Relaxed point defects in SbH3K5I (Pmc21)

Each is one defect in a periodic cell, named by the atoms that it adds and removes. Nearby atoms may have rearranged, and its site needn't be the most stable one. Unless it was free, the lattice is the bulk crystal's, which may come from another functional.

I in place of one Sb atom (H18I7K30Sb5, charge +2), loosely relaxed in r2SCAN+rVV10:
60
Lattice="0 -7.6099 7.6079 -10.2651 0 -7.6079 10.2651 -7.6099 -7.6079" pbc="T T T"
Sb -0.002 -9.435 -11.449
H -2.639 -5.716 -11.416
H -0.009 -10.698 -10.243
K -2.802 -7.696 -9.61
K 2.776 -7.667 -9.588
K -2.786 -3.774 -9.603
K 7.346 -7.578 -9.492
Sb -0.035 -13.518 -7.701
K -0.014 -9.628 -7.666
I -5.025 -5.745 -7.654
H -7.628 -1.938 -7.683
H -2.634 -9.498 -7.633
H 2.6 -9.486 -7.632
I 5.039 -5.714 -7.634
I 0.007 -5.665 -7.451
H 0.006 -12.195 -6.562
K -2.764 -11.469 -5.77
K 2.733 -11.45 -5.752
K 7.443 -7.661 -5.753
K 7.505 -11.439 -5.736
K -2.836 -7.707 -5.664
K 2.845 -7.693 -5.667
K -7.474 -3.832 -5.739
K -2.893 -3.822 -5.71
H 0.018 -3.007 -5.06
K -0.018 -13.391 -3.981
H -2.6 -5.717 -3.862
H 2.614 -5.71 -3.855
H 2.596 -13.322 -3.796
I 5.138 -9.579 -3.843
I -5.156 -9.54 -3.808
Sb -0.012 -9.447 -3.847
H -7.611 -5.749 -3.841
I -5.13 -1.937 -3.818
K 0.009 -5.806 -3.664
H 0.005 -10.799 -2.738
H 0.021 -3.111 -2.603
K 2.794 -11.388 -1.985
K 7.501 -11.45 -1.941
K -7.391 -7.569 -1.876
K -2.833 -7.611 -1.881
K 2.855 -7.63 -1.911
K -2.846 -3.864 -1.886
K 2.863 -3.875 -1.875
K -7.529 -3.825 -1.939
K 0 -9.427 -0.161
H -2.612 -1.935 -0.09
H -2.601 -9.586 0.014
H 2.606 -9.579 0.015
Sb 0.023 -5.838 -0.034
I -5.153 -5.687 0.007
K 0.006 -1.985 0.159
H 0.024 -4.573 1.163
K 2.884 -11.431 1.904
K -7.471 -7.65 1.882
K -2.868 -7.593 1.861
K 2.874 -7.589 1.859
Sb -0.003 -9.451 3.805
H -2.628 -5.759 3.772
K 0.007 -5.578 3.76

I in place of one Sb atom (H18I7K30Sb5, charge -2), relaxed in r2SCAN+rVV10:
60
Lattice="0 -7.6099 7.6079 -10.2651 0 -7.6079 10.2651 -7.6099 -7.6079" pbc="T T T"
Sb 0.011 -9.478 -11.592
H -2.685 -5.723 -11.414
H -0.02 -10.626 -10.271
K -2.739 -7.69 -9.584
K 2.769 -7.708 -9.584
K 7.417 -7.539 -9.473
I 0.059 -6.676 -7.803
Sb -0.018 -13.502 -7.655
H -2.721 -9.614 -7.697
H 2.744 -9.631 -7.689
I -5.005 -5.677 -7.684
H 7.564 -9.51 -7.639
I 4.989 -5.674 -7.612
H -7.558 -1.895 -7.629
K -0.003 -9.927 -7.539
H -0.025 -12.356 -6.313
K 7.532 -11.402 -5.77
H 0.047 -4.004 -5.798
K -7.456 -3.818 -5.803
K -2.483 -3.79 -5.846
K -2.733 -11.398 -5.671
K -2.625 -7.682 -5.743
K 2.658 -7.702 -5.718
K 7.51 -7.602 -5.713
K 2.663 -11.399 -5.647
Sb -0.002 -9.312 -4.01
I 5.127 -9.537 -3.851
H -7.578 -5.658 -3.856
K 0.02 -5.722 -3.919
H -2.702 -5.628 -3.876
H 2.73 -5.645 -3.85
I -5.103 -1.921 -3.869
H 2.64 -13.332 -3.772
H 7.587 -13.275 -3.844
I -5.15 -9.466 -3.85
K -0.046 -13.055 -3.528
H 0.054 -2.974 -2.881
K -2.557 -11.187 -2.019
K -2.594 -7.595 -1.992
K 2.641 -7.611 -1.991
K -7.466 -3.825 -1.959
K 2.792 -3.766 -1.971
K -2.665 -3.738 -2
K 7.381 -11.449 -1.939
K 2.317 -11.271 -1.915
K -7.436 -7.55 -1.885
H -0.177 -11.535 -1.348
Sb 0.03 -5.705 -0.067
K 0.012 -1.934 -0.055
H -2.752 -9.394 0.004
H 2.709 -9.427 0
I -5.112 -5.667 -0.006
K -0.013 -9.509 0.141
H 0.025 -4.458 1.164
K 2.563 -11.338 1.874
K -7.569 -7.599 1.902
K -2.744 -7.582 1.89
K 2.803 -7.567 1.861
K 0.004 -5.592 3.779
Sb 0.006 -8.994 4.016

I in place of one Sb atom (H18I7K30Sb5, charge +1, atomic moments summing to 0.4 μB), loosely relaxed in r2SCAN+rVV10:
60
Lattice="0 -7.6099 7.6079 -10.2651 0 -7.6079 10.2651 -7.6099 -7.6079" pbc="T T T"
Sb 0.003 -9.459 -11.491
K -0.013 -5.784 -11.531
H -2.637 -5.715 -11.415
H -0.006 -10.714 -10.274
K -2.784 -7.684 -9.588
K 2.776 -7.67 -9.585
K 7.427 -7.59 -9.5
Sb -0.026 -13.441 -7.654
K -0.012 -9.658 -7.667
I -0.007 -5.898 -7.683
H -2.636 -9.511 -7.632
H 2.612 -9.501 -7.633
I -5.021 -5.715 -7.645
I 5.024 -5.699 -7.617
H -7.6 -1.94 -7.648
H -0.015 -12.165 -6.443
K -2.764 -11.466 -5.763
K 2.721 -11.462 -5.763
K 7.538 -11.442 -5.743
K -2.825 -7.699 -5.668
K 2.831 -7.7 -5.662
K 7.467 -7.662 -5.746
K -7.501 -3.837 -5.744
K -2.751 -3.79 -5.688
H 0.002 -3.298 -5.105
H -2.612 -5.727 -3.863
H 2.632 -5.728 -3.856
H 2.609 -13.321 -3.8
H 7.609 -13.338 -3.833
I 5.135 -9.572 -3.835
I -5.143 -9.531 -3.812
Sb -0.001 -9.416 -3.818
H -7.605 -5.725 -3.839
I -5.127 -1.94 -3.828
K 0.011 -5.645 -3.705
H 0.006 -10.755 -2.695
H 0.012 -3.074 -2.688
K -2.783 -11.36 -1.995
K 2.784 -11.375 -1.989
K 7.505 -11.445 -1.939
K -7.468 -7.587 -1.889
K -2.768 -7.598 -1.88
K 2.79 -7.609 -1.887
K -7.522 -3.829 -1.949
K -2.791 -3.826 -1.911
K 2.804 -3.839 -1.896
H -2.616 -9.58 -0.012
H 2.627 -9.579 -0.008
Sb 0.021 -5.824 -0.047
I -5.143 -5.697 -0.014
K -0.001 -1.97 -0.008
H -2.665 -1.936 -0.045
K 0.001 -9.487 0.103
H 0.02 -4.569 1.164
K 2.754 -11.397 1.935
K -7.48 -7.655 1.875
K -2.837 -7.605 1.878
K 2.845 -7.591 1.875
Sb -0.004 -9.309 3.811
K -0.002 -5.682 3.777

I in place of one Sb atom (H18I7K30Sb5, charge -1, atomic moments summing to 0.4 μB), relaxed in r2SCAN+rVV10:
60
Lattice="0 -7.6099 7.6079 -10.2651 0 -7.6079 10.2651 -7.6099 -7.6079" pbc="T T T"
Sb -0.006 -9.486 -11.556
H -2.69 -5.738 -11.406
H -0.024 -10.64 -10.24
K -2.81 -7.717 -9.593
K 2.757 -7.714 -9.593
K 7.42 -7.552 -9.455
I -0.021 -6.407 -7.953
Sb -0.032 -13.444 -7.621
K -0.024 -9.785 -7.564
H -2.696 -9.577 -7.645
H 2.658 -9.573 -7.648
H 7.561 -9.52 -7.607
I -4.995 -5.688 -7.625
I 4.972 -5.688 -7.59
H -7.572 -1.91 -7.606
H -0.039 -12.216 -6.36
H 0.045 -3.974 -5.895
K 7.535 -11.425 -5.752
K -7.464 -3.828 -5.759
K -2.787 -11.429 -5.683
K 2.691 -11.437 -5.686
K -2.677 -7.673 -5.681
K 2.645 -7.682 -5.679
K 7.441 -7.632 -5.712
K -2.538 -3.721 -5.688
Sb -0.006 -9.421 -3.861
K 0.021 -5.649 -3.88
H 2.654 -13.353 -3.794
K -0.02 -13.258 -3.815
H 7.591 -13.293 -3.824
I 5.092 -9.575 -3.835
I -5.127 -9.491 -3.793
H -7.591 -5.676 -3.83
H -2.654 -5.664 -3.84
H 2.697 -5.673 -3.834
I -5.1 -1.931 -3.829
H 0.043 -3.013 -2.86
H -0.024 -11.001 -2.264
K 7.433 -11.45 -1.917
K 2.562 -11.364 -1.927
K -2.615 -11.342 -1.943
K -7.456 -7.559 -1.866
K -2.66 -7.589 -1.925
K 2.706 -7.594 -1.928
K -7.491 -3.829 -1.936
K -2.679 -3.756 -1.94
K 2.77 -3.775 -1.917
Sb 0.032 -5.747 -0.067
H -2.675 -9.483 -0.004
H 2.704 -9.486 -0.008
I -5.111 -5.687 0.002
K -0.001 -1.923 -0.011
K 0.011 -9.519 0.082
H 0.033 -4.498 1.16
K -7.493 -7.639 1.897
K -2.734 -7.609 1.9
K 2.787 -7.593 1.895
K 2.605 -11.298 1.967
K 0.002 -5.616 3.797
Sb 0.006 -9.032 4.034

One H vacancy (H35I12K60Sb12, charge -1), relaxed in r2SCAN+rVV10:
119
Lattice="-10.2651 -7.6099 7.6079 -10.2651 7.6099 -7.6079 0 -7.6099 -15.2157" pbc="T T T"
Sb -10.266 -1.809 -19.019
H -10.265 -3.086 -17.81
K -13.02 -3.785 -17.142
K -7.51 -3.784 -17.14
Sb -10.263 -5.815 -15.233
I -15.4 -5.696 -15.218
I -5.126 -5.69 -15.214
H -12.918 -1.911 -15.217
K -10.264 -1.921 -15.206
H -7.612 -1.91 -15.216
Sb -10.265 1.791 -15.24
H -10.262 -4.537 -14.031
H -10.264 3.062 -14.027
K -17.849 -3.843 -13.364
K -2.667 -3.839 -13.36
K -17.83 -7.574 -13.329
K -13.053 -7.634 -13.294
K -7.476 -7.632 -13.295
K -2.703 -7.571 -13.329
K -13.031 -3.821 -13.339
K -7.494 -3.817 -13.337
K -13.035 -0.019 -13.294
K -7.493 -0.019 -13.295
I -15.397 -9.521 -11.402
I -5.132 -9.518 -11.404
Sb -10.265 -9.378 -11.446
H -17.838 -5.684 -11.376
H -12.917 -5.686 -11.42
K -10.265 -5.679 -11.392
H -7.612 -5.685 -11.418
H -2.69 -5.683 -11.375
I -15.398 -1.909 -11.408
I -5.13 -1.908 -11.407
Sb -10.264 -1.789 -11.433
H -12.929 1.909 -11.412
K -10.266 1.942 -11.394
H -7.601 1.909 -11.411
H -10.264 -10.654 -10.243
H -10.265 -3.065 -10.228
H -10.265 4.556 -10.223
K -12.937 -11.434 -9.469
K -7.592 -11.433 -9.471
K -17.763 -7.578 -9.503
K -13.036 -7.601 -9.491
K -7.496 -7.601 -9.49
K -2.77 -7.577 -9.503
K -17.799 -3.781 -9.535
K -13.012 -3.786 -9.532
K -7.518 -3.786 -9.53
K -2.732 -3.782 -9.534
K -13.045 0.035 -9.491
K -7.488 0.035 -9.49
Sb -10.264 -13.343 -7.564
H -12.951 -9.476 -7.606
H -7.573 -9.476 -7.606
Sb -10.265 -5.805 -7.613
I -15.394 -5.69 -7.604
I -5.139 -5.694 -7.6
H -17.862 -1.907 -7.603
H -12.918 -1.905 -7.613
K -10.265 -1.915 -7.591
H -7.613 -1.905 -7.612
H -2.669 -1.907 -7.603
Sb -10.265 1.788 -7.617
K -10.266 5.828 -7.62
K -10.261 -9.63 -7.542
H -10.265 3.112 -6.47
H -10.264 -4.518 -6.418
K -13.024 -7.64 -5.683
K -7.503 -7.639 -5.685
K -17.788 -3.828 -5.725
K -13.009 -3.823 -5.722
K -7.521 -3.822 -5.722
K -2.741 -3.83 -5.726
K -17.772 -0.018 -5.666
K -13.045 -0.013 -5.682
K -7.485 -0.014 -5.682
K -2.757 -0.018 -5.666
K -13.007 3.819 -5.721
K -7.523 3.819 -5.721
K -10.265 -13.265 -3.877
Sb -10.264 -9.335 -3.765
H -12.921 -5.687 -3.803
K -10.266 -5.67 -3.776
H -7.609 -5.687 -3.803
I -15.4 -1.908 -3.794
I -5.128 -1.91 -3.795
Sb -10.263 -1.782 -3.818
H -12.917 1.911 -3.812
H -7.611 1.912 -3.811
K -10.265 1.954 -3.795
H -10.264 -10.667 -2.628
H -10.265 -3.062 -2.618
K -13.041 -7.581 -1.868
K -7.49 -7.582 -1.868
K -17.799 -3.772 -1.922
K -13.011 -3.782 -1.916
K -7.519 -3.78 -1.915
K -2.731 -3.772 -1.923
K -13.058 0.023 -1.88
K -7.47 0.025 -1.88
K -17.881 0.074 -1.832
K -2.657 0.075 -1.832
K -10.265 -9.529 0.009
Sb -10.265 -5.8 -0.02
I -15.398 -5.674 0.006
I -5.132 -5.673 0.005
H -17.855 -1.935 -0.007
H -12.917 -1.913 -0.007
K -10.264 -1.938 0.042
H -7.611 -1.911 -0.007
H -2.68 -1.933 -0.007
H -10.265 -4.576 1.237
K -13 -3.818 1.916
K -7.529 -3.816 1.914
Sb -10.265 -9.495 3.693
H -12.942 -5.696 3.781
H -7.589 -5.695 3.78
K -10.267 -5.723 3.952
